Relaxed crystal structures

NiPtGeO5 (Pc), relaxed in r2SCAN+U:
{"group": "Pc", "cell": {"a": 12.243, "b": 3.034, "c": 5.26, "beta": 99.5}, "sites": [["Ni", "2a", 0, 0.2007, 0], ["Pt", "2a", 0.2962, 0.25, 0.734], ["Ge", "2a", 0.6667, 0.2503, 0.5423], ["O", "2a", 0.212, 0.2502, 0.0348], ["O", "2a", 0.3781, 0.2505, 0.4319], ["O", "2a", 0.591, 0.2507, 0.8467], ["O", "2a", 0.7394, 0.2488, 0.2369], ["O", "2a", 0.9597, 0.2919, 0.6525]]}

NiPtGeO5 (P1), relaxed in r2SCAN+U:
{"group": "P1", "cell": {"a": 7.542, "b": 8.344, "c": 5.996, "alpha": 91.27, "beta": 101.07, "gamma": 105.99}, "sites": [["Pt", "1a", 0.3254, 0.704, 0.4582], ["Pt", "1a", 0.6855, 0.2932, 0.5469], ["Ni", "1a", 0.3191, 0.701, 0.9561], ["Ni", "1a", 0.6966, 0.2941, 0.0511], ["Pt", "1a", 0.1065, 0.385, 0.6478], ["Ni", "1a", 0.8911, 0.6096, 0.3549], ["Pt", "1a", 0.1036, 0.9099, 0.1555], ["Ni", "1a", 0.8844, 0.0778, 0.8412], ["Ge", "1a", 0.2955, 0.0613, 0.7124], ["Ge", "1a", 0.7082, 0.9455, 0.2889], ["Ge", "1a", 0.2956, 0.3285, 0.188], ["Ge", "1a", 0.7113, 0.6537, 0.8201], ["O", "1a", 0.0971, 0.1516, 0.1375], ["O", "1a", 0.9048, 0.8444, 0.8696], ["O", "1a", 0.1222, 0.6773, 0.179], ["O", "1a", 0.895, 0.3232, 0.8164], ["O", "1a", 0.2954, 0.4488, 0.9506], ["O", "1a", 0.7178, 0.5369, 0.0528], ["O", "1a", 0.2943, 0.9394, 0.9494], ["O", "1a", 0.7061, 0.0596, 0.0534], ["O", "1a", 0.0977, 0.1388, 0.6568], ["O", "1a", 0.9027, 0.8552, 0.3413], ["O", "1a", 0.1256, 0.6291, 0.6427], ["O", "1a", 0.8922, 0.3621, 0.374], ["O", "1a", 0.3027, 0.4551, 0.4432], ["O", "1a", 0.7079, 0.5408, 0.565], ["O", "1a", 0.3018, 0.9424, 0.458], ["O", "1a", 0.6965, 0.0546, 0.5395], ["O", "1a", 0.4976, 0.2592, 0.2491], ["O", "1a", 0.5131, 0.7338, 0.7572], ["O", "1a", 0.4979, 0.2342, 0.7534], ["O", "1a", 0.5111, 0.7632, 0.2512]]}

NiPtGeO5 (Cc), relaxed in r2SCAN+U:
{"group": "Cc", "cell": {"a": 9.837, "b": 5.143, "c": 6.974, "beta": 110.9}, "sites": [["Pt", "4a", 0, 0.5056, 0.5], ["Ni", "4a", 0.1339, -0.0131, 0.2096], ["Ge", "4a", 0.8705, -0.0137, 0.2778], ["O", "4a", 0.9959, 0.2958, 0.2528], ["O", "4a", 0.07, 0.8411, 0.433], ["O", "4a", 0.9095, 0.8455, 0.0414], ["O", "4a", 0.2005, 0.3544, 0.6504], ["O", "4a", 0.813, 0.3261, 0.8446]]}

NiPtGeO5 (P21/c), relaxed in r2SCAN+U:
{"group": "P2_1/n", "cell": {"a": 12.401, "b": 4.853, "c": 5.437, "beta": 101.81}, "sites": [["Ni", "4e", 0.0588, 0.2512, 0.0462], ["Ge", "4e", 0.9377, 0.259, 0.427], ["Pt", "4e", 0.247, 0.2442, 0.4939], ["O", "4e", 1.0042, 0.5574, 0.2786], ["O", "4e", 0.0869, 0.0765, 0.4219], ["O", "4e", 0.9014, 0.1117, 0.0922], ["O", "4e", 0.2003, 0.5906, 0.6539], ["O", "4e", 0.7942, 0.6037, 0.8531]]}

NiPtGeO5 (P-3), relaxed in r2SCAN+U:
{"group": "P-3", "cell": {"a": 5.032, "c": 21.965}, "sites": [["Ni", "2d", "1/3", "2/3", 0.014], ["Pt", "2c", 0, 0, 0.0987], ["Ge", "2d", "2/3", "1/3", 0.1113], ["Ni", "2c", 0, 0, 0.2248], ["Ni", "2d", "1/3", "2/3", 0.1933], ["Ge", "2d", "1/3", "2/3", 0.3186], ["Pt", "2d", "2/3", "1/3", 0.3105], ["Ge", "2c", 0, 0, 0.4057], ["Pt", "2d", "1/3", "2/3", 0.5001], ["O", "6g", 0.3689, 0.0385, 0.0556], ["O", "6g", 0.6964, 0.0244, 0.1547], ["O", "6g", 0.3515, 0.9723, 0.2637], ["O", "6g", 0.6732, 0.9894, 0.3585], ["O", "6g", 0.3317, 0.0003, 0.4507]]}

NiPtGeO5 (P-1), relaxed in r2SCAN+U:
{"group": "P-1", "cell": {"a": 30.904, "b": 4.835, "c": 5.398, "alpha": 89.9, "beta": 91.8, "gamma": 94.67}, "sites": [["Ni", "2i", 0.025, 0.2633, 0.0287], ["Ni", "2i", 0.1442, 0.8242, 0.4686], ["Ni", "2i", 0.0936, 0.2959, 0.4108], ["Ni", "2i", 0.2614, 0.3782, 0.9056], ["Ni", "2i", 0.213, 0.8538, 0.8524], ["Ge", "2i", 0.0233, 0.7613, 0.5461], ["Ge", "2i", 0.142, 0.3202, 0.9859], ["Ge", "2i", 0.0955, 0.7977, 0.8934], ["Ge", "2i", 0.2616, 0.876, 0.4303], ["Ge", "2i", 0.2136, 0.3607, 0.335], ["Pt", "1e", 0.5, 0.5, 0], ["Pt", "1f", 0.5, 0, 0.5], ["Pt", "2i", 0.4182, 0.4561, 0.6414], ["Pt", "2i", 0.4185, 0.9576, 0.1416], ["Pt", "2i", 0.3371, 0.4172, 0.2814], ["Pt", "2i", 0.3379, 0.9106, 0.786], ["O", "2i", 0.001, 0.5561, 0.2731], ["O", "2i", 0.0332, 0.0996, 0.3915], ["O", "2i", 0.0392, 0.9063, 0.8741], ["O", "2i", 0.12, 0.1153, 0.7124], ["O", "2i", 0.1176, 0.0029, 0.1668], ["O", "2i", 0.1521, 0.6589, 0.8319], ["O", "2i", 0.0854, 0.4592, 0.0471], ["O", "2i", 0.1573, 0.4655, 0.3145], ["O", "2i", 0.0798, 0.6536, 0.565], ["O", "2i", 0.238, 0.6733, 0.1581], ["O", "2i", 0.2351, 0.5596, 0.6086], ["O", "2i", 0.274, 0.2131, 0.2664], ["O", "2i", 0.2051, 0.0216, 0.485], ["O", "2i", 0.2761, 0.0253, 0.7489], ["O", "2i", 0.1984, 0.21, 0.0089], ["O", "2i", 0.3163, 0.747, 0.456], ["O", "2i", 0.3576, 0.077, 0.1164], ["O", "2i", 0.3187, 0.5588, 0.9518], ["O", "2i", 0.3576, 0.271, 0.6136], ["O", "2i", 0.3987, 0.7979, 0.8091], ["O", "2i", 0.4392, 0.1213, 0.4722], ["O", "2i", 0.3974, 0.5963, 0.3081], ["O", "2i", 0.4393, 0.3152, 0.9725], ["O", "2i", 0.4792, 0.8356, 0.1693], ["O", "2i", 0.4791, 0.642, 0.669]]}

NiPtGeO5 (Pnnm), relaxed in r2SCAN+U:
{"group": "Pnnm", "cell": {"a": 8.165, "b": 8.403, "c": 6.063}, "sites": [["Pt", "4e", 0, 0, 0.2461], ["Ni", "4g", 0.3681, 0.1301, 0.5], ["Ge", "4g", 0.2362, 0.2446, 0], ["O", "4g", 0.4209, 0.3669, 0.5], ["O", "4g", 0.4322, 0.3475, 0], ["O", "4g", 0.1025, 0.4, 0], ["O", "8h", 0.2147, 0.1251, 0.24]]}

NiPtGeO5 (P-1), relaxed in r2SCAN+U:
{"group": "P-1", "cell": {"a": 7.594, "b": 8.392, "c": 6.001, "alpha": 91.62, "beta": 101.53, "gamma": 107.23}, "sites": [["Pt", "2i", 0.3229, 0.7058, 0.4538], ["Ni", "2i", 0.3089, 0.6987, 0.9455], ["Ni", "2i", 0.1043, 0.3922, 0.6369], ["Pt", "2i", 0.1067, 0.9106, 0.1594], ["Ge", "2i", 0.2874, 0.0596, 0.7148], ["Ge", "2i", 0.301, 0.348, 0.1831], ["O", "2i", 0.0946, 0.1504, 0.1304], ["O", "2i", 0.1189, 0.6795, 0.1764], ["O", "2i", 0.2847, 0.4543, 0.9457], ["O", "2i", 0.2943, 0.9418, 0.9541], ["O", "2i", 0.0939, 0.142, 0.6554], ["O", "2i", 0.1271, 0.6385, 0.6338], ["O", "2i", 0.2971, 0.4603, 0.4348], ["O", "2i", 0.3032, 0.9466, 0.4598], ["O", "2i", 0.4868, 0.2599, 0.2467], ["O", "2i", 0.4905, 0.2333, 0.7571]]}

NiPtGeO5 (P-1), relaxed in r2SCAN+U:
{"group": "P-1", "cell": {"a": 9.372, "b": 5.054, "c": 7.289, "alpha": 90.08, "beta": 111.45, "gamma": 90.09}, "sites": [["Ni", "2i", 0.0184, 0.2485, 0.1087], ["Ni", "2i", 0.2709, 0.2528, 0.4735], ["Pt", "2i", 0.3513, 0.755, 0.708], ["Ge", "2i", 0.0303, 0.2587, 0.6079], ["Ge", "2i", 0.2679, 0.2506, 0.9917], ["Pt", "2i", 0.3574, 0.7551, 0.2143], ["O", "2i", 0.0586, 0.1202, 0.8505], ["O", "2i", 0.1661, 0.5438, 0.0564], ["O", "2i", 0.2447, 0.0896, 0.2161], ["O", "2i", 0.3576, 0.591, 0.4643], ["O", "2i", 0.4477, 0.0619, 0.6373], ["O", "2i", 0.0486, 0.4092, 0.3759], ["O", "2i", 0.1417, 0.9406, 0.5427], ["O", "2i", 0.2415, 0.3932, 0.7432], ["O", "2i", 0.3517, 0.9288, 0.9632], ["O", "2i", 0.4493, 0.4226, 0.1442]]}

NiPtGeO5 (P-1), relaxed in r2SCAN+U:
{"group": "P-1", "cell": {"a": 5.554, "b": 5.627, "c": 6.919, "alpha": 108.55, "beta": 106.51, "gamma": 54.67}, "sites": [["Pt", "1h", 0.5, 0.5, 0.5], ["Pt", "1e", 0.5, 0.5, 0], ["Ni", "2i", 0.1367, 0.1279, 0.222], ["Ge", "2i", 0.8727, 0.8461, 0.2739], ["O", "2i", 0.6963, 0.2929, 0.2442], ["O", "2i", 0.2562, 0.928, 0.4735], ["O", "2i", 0.0743, 0.7698, 0.0668], ["O", "2i", 0.8632, 0.5046, 0.6484], ["O", "2i", 0.4506, 0.1597, 0.8514]]}

NiMnPtO5 (P-1), relaxed in r2SCAN+U:
{"group": "P-1", "cell": {"a": 5.474, "b": 5.527, "c": 7.024, "alpha": 108.87, "beta": 108.36, "gamma": 55.64}, "sites": [["Pt", "1h", 0.5, 0.5, 0.5], ["Pt", "1e", 0.5, 0.5, 0], ["Ni", "2i", 0.1414, 0.1285, 0.2139], ["Mn", "2i", 0.8933, 0.8623, 0.2821], ["O", "2i", 0.6937, 0.2969, 0.2467], ["O", "2i", 0.2387, 0.9265, 0.4544], ["O", "2i", 0.078, 0.7598, 0.0609], ["O", "2i", 0.8744, 0.4989, 0.6459], ["O", "2i", 0.4426, 0.1569, 0.8425]]}

NiMnPtO5 (Cc), relaxed in r2SCAN+U:
{"group": "Cc", "cell": {"a": 9.803, "b": 5.117, "c": 6.999, "beta": 111.08}, "sites": [["Pt", "4a", 0, 0.5054, 0.5], ["Ni", "4a", 0.1333, -0.011, 0.2124], ["Mn", "4a", 0.8744, -0.0109, 0.2789], ["O", "4a", 0.9976, 0.3008, 0.2513], ["O", "4a", 0.0729, 0.844, 0.4365], ["O", "4a", 0.9091, 0.8436, 0.0426], ["O", "4a", 0.1984, 0.3529, 0.6506], ["O", "4a", 0.8118, 0.3203, 0.8455]]}

NiPtGeO5 (P-1), relaxed in r2SCAN+U:
{"group": "P-1", "cell": {"a": 6.677, "b": 4.851, "c": 5.45, "alpha": 89.93, "beta": 100.57, "gamma": 111.93}, "sites": [["Ni", "2i", 0.1206, 0.3124, 0.0469], ["Ge", "2i", 0.1246, 0.8036, 0.5725], ["Pt", "1h", 0.5, 0.5, 0.5], ["Pt", "1d", 0.5, 0, 0], ["O", "2i", 0.0079, 0.5644, 0.2802], ["O", "2i", 0.1841, 0.1697, 0.4267], ["O", "2i", 0.188, 0.9821, 0.9003], ["O", "2i", 0.4029, 0.7965, 0.6519], ["O", "2i", 0.411, 0.6082, 0.1527]]}

NiPtGeO5 (P21/c), relaxed in r2SCAN+U:
{"group": "P2_1/c", "cell": {"a": 9.474, "b": 5.037, "c": 7.21, "beta": 110.34}, "sites": [["Ni", "4e", 0.0116, 0.2437, 0.1049], ["Ge", "4e", 0.2595, 0.2465, 0.4838], ["Pt", "4e", 0.3589, 0.7529, 0.719], ["O", "4e", 0.0668, 0.1205, 0.8748], ["O", "4e", 0.1718, 0.5537, 0.0598], ["O", "4e", 0.2539, 0.0931, 0.2429], ["O", "4e", 0.3569, 0.5665, 0.4728], ["O", "4e", 0.4405, 0.0785, 0.6351]]}
